Relaxed structures from a DFT study of these cases:
- bis(tert-butylimido)bis(dimethylamido)molybdenum adsorbed on Cu2O(100) with 5.6 bridging OH per nm² (a model of copper's native oxide)
- the reaction O-H* + Mo(NtBu)2(NMe2)2 → O-Mo(NtBu)2(NMe2)* + HNMe2 (Mo(NtBu)2(NMe2)2 = bis(tert-butylimido)bis(dimethylamido)molybdenum) on Cu2O(100) with 5.6 bridging OH per nm² (a model of copper's native oxide)
- the reaction O-H* + Mo(NtBu)2(NMe2)2 → O-Mo(NtBu)(NHtBu)(NMe2)2* (Mo(NtBu)2(NMe2)2 = bis(tert-butylimido)bis(dimethylamido)molybdenum) on Cu2O(100) with 5.6 bridging OH per nm² (a model of copper's native oxide)
- the reaction Mo(NtBu)2(NMe2)2 → Mo(NtBu)2(NMe2)* + NMe2* (with further changes of bonds; Mo(NtBu)2(NMe2)2 = bis(tert-butylimido)bis(dimethylamido)molybdenum) on Cu2O(100) with 5.6 bridging OH per nm² (a model of copper's native oxide)

They can include metastable forms and reference structures, such as a clean host or a free molecule. Learned potentials proposed many of the starting structures, and made any amorphous part.

A slab (C12Cu64H46MoN4O40), relaxed in r2SCAN+rVV10 with the first 56 atoms held:
167
Lattice="11.9648 0 0 0 11.9648 0 0 0 32.5" pbc="T T F"
H 2.984 0.804 6.008
H 8.967 0.816 6.012
H 5.975 3.802 6.002
H 11.955 3.81 6.005
H 2.991 6.791 6.003
H 8.97 6.787 6
H -0.001 9.783 6.015
H 5.982 9.79 6.003
O 5.976 2.989 6.521
O 11.957 2.994 6.521
O 2.989 5.976 6.522
O 8.971 5.975 6.521
O 5.98 8.975 6.521
O 11.962 8.967 6.53
O 2.984 11.954 6.526
O 8.966 11.963 6.525
Cu 1.565 0.014 7.71
Cu 4.402 0.014 7.711
Cu 7.549 0.019 7.712
Cu 10.384 0.017 7.71
Cu 1.411 3.013 7.706
Cu 4.558 3.011 7.706
Cu 7.394 3.013 7.707
Cu 10.54 3.014 7.707
Cu 1.57 6.001 7.706
Cu 4.406 5.999 7.708
Cu 7.552 5.999 7.706
Cu 10.388 6.001 7.708
Cu 1.416 8.988 7.714
Cu 4.563 8.997 7.706
Cu 7.397 8.995 7.708
Cu 10.542 8.988 7.713
O 5.975 0.001 8.656
O 2.984 2.988 8.651
O 8.967 2.99 8.653
O 5.98 5.982 8.652
O 11.962 5.983 8.652
O 2.992 8.972 8.655
O 8.968 8.971 8.656
O 11.957 11.963 8.655
Cu 2.983 1.487 9.714
Cu 5.978 1.505 9.71
Cu 8.969 1.488 9.714
Cu 11.958 1.503 9.708
Cu 2.985 4.491 9.708
Cu 5.98 4.481 9.716
Cu 8.97 4.493 9.71
Cu 11.96 4.482 9.714
Cu 2.989 7.469 9.715
Cu 5.978 7.486 9.708
Cu 8.969 7.469 9.718
Cu 11.961 7.485 9.71
Cu 2.986 10.476 9.71
Cu 5.977 10.464 9.718
Cu 8.969 10.476 9.71
Cu 11.958 10.46 9.715
O 6.054 2.992 10.789
O 11.939 2.991 10.781
O 3 5.976 10.801
O 8.97 5.978 10.801
O 0.042 8.969 10.795
O 5.987 8.975 10.786
O 2.985 11.956 10.783
O 8.852 11.962 10.788
Cu 1.474 3.039 11.842
Cu 4.534 2.978 11.814
Cu 1.483 5.984 11.825
Cu 4.516 5.977 11.829
Cu 7.488 8.982 11.844
Cu 1.427 11.895 11.761
Cu 10.366 11.938 11.821
Cu 4.449 0.038 11.897
Cu 7.393 0.052 11.918
Cu 7.533 2.999 11.886
Cu 10.463 2.983 11.872
Cu 7.478 5.98 11.883
Cu 10.473 5.994 11.871
Cu 1.525 8.882 11.892
Cu 4.528 8.92 11.893
Cu 10.5 8.97 11.85
O 3.015 2.947 12.83
O 11.895 11.883 12.828
O 0.025 6.024 12.93
O 5.966 5.99 12.946
O 8.989 8.986 12.9
O 5.906 0.127 13.013
O 9.008 2.989 12.986
O 3.039 8.808 12.956
Cu 2.688 1.276 13.627
Cu 11.949 1.506 13.764
Cu 0.013 4.431 13.836
Cu 6.11 7.604 13.827
Cu 11.907 10.348 13.841
Cu 2.839 10.396 13.848
Cu 9.024 1.402 13.92
Cu 6.244 4.439 13.894
Cu 9.046 4.58 13.911
Cu 9.038 7.427 13.87
Cu 11.948 7.593 13.885
Cu 6.086 10.487 13.881
Cu 9.014 10.546 13.876
Cu 6.187 1.684 13.961
Cu 3.289 7.585 14.288
Cu 3.604 3.383 14.502
O 2.44 11.866 14.843
O 11.952 2.952 14.907
O 6.213 9.033 15.017
O 6.551 3.082 15.117
O 9.047 6.027 15.073
O 11.926 8.985 15.107
O 9.007 11.933 15.096
H 7.092 9.043 15.42
H 3.652 5.519 15.514
H 0.821 9.049 15.545
H 3.007 0.124 15.627
H 0.678 2.869 15.598
H 9.87 6.038 15.577
H 9.827 11.925 15.607
H 5.828 3.199 15.763
N 3.425 6.471 15.822
H 1.369 5.985 15.879
O 4.027 3.641 16.239
H 5.47 6.776 16.238
H 10.905 1.772 16.627
C 2.147 6.344 16.556
H 5.357 11.347 16.7
H 5.689 1.111 16.799
C 4.514 6.832 16.759
H 11.361 4.215 17.001
H 1.854 7.315 16.956
H 4.372 7.853 17.112
N 3.686 0.562 17.203
C 5.12 0.298 17.259
N 1.413 2.507 17.419
H 2.261 5.632 17.38
H 3.194 10.494 17.396
Mo 3.198 2.497 17.464
H 4.517 6.132 17.6
H 11.602 0.547 17.713
C 11.164 1.546 17.663
H 1.864 11.627 17.719
C 2.933 11.461 17.851
C 11.548 3.994 18.054
C 0.188 2.592 18.202
H 5.472 0.172 18.294
H 10.25 1.556 18.261
H 0.264 4.745 18.462
H 10.601 4.056 18.593
H 3.156 11.4 18.926
N 3.801 2.916 19.044
H 6.09 4.208 19.377
C 0.475 2.304 19.677
H 0.9 1.305 19.795
H 6.31 2.517 19.843
H 3.95 5.418 19.976
H 1.192 3.025 20.07
C 5.866 3.467 20.146
H 11.52 2.365 20.264
C 4.348 3.313 20.31
C 3.734 4.655 20.726
H 2.652 4.57 20.831
H 4.465 1.283 21.053
H 6.323 3.784 21.087
C 4.038 2.24 21.359
H 2.96 2.115 21.473
H 4.15 4.981 21.682
H 4.463 2.517 22.327
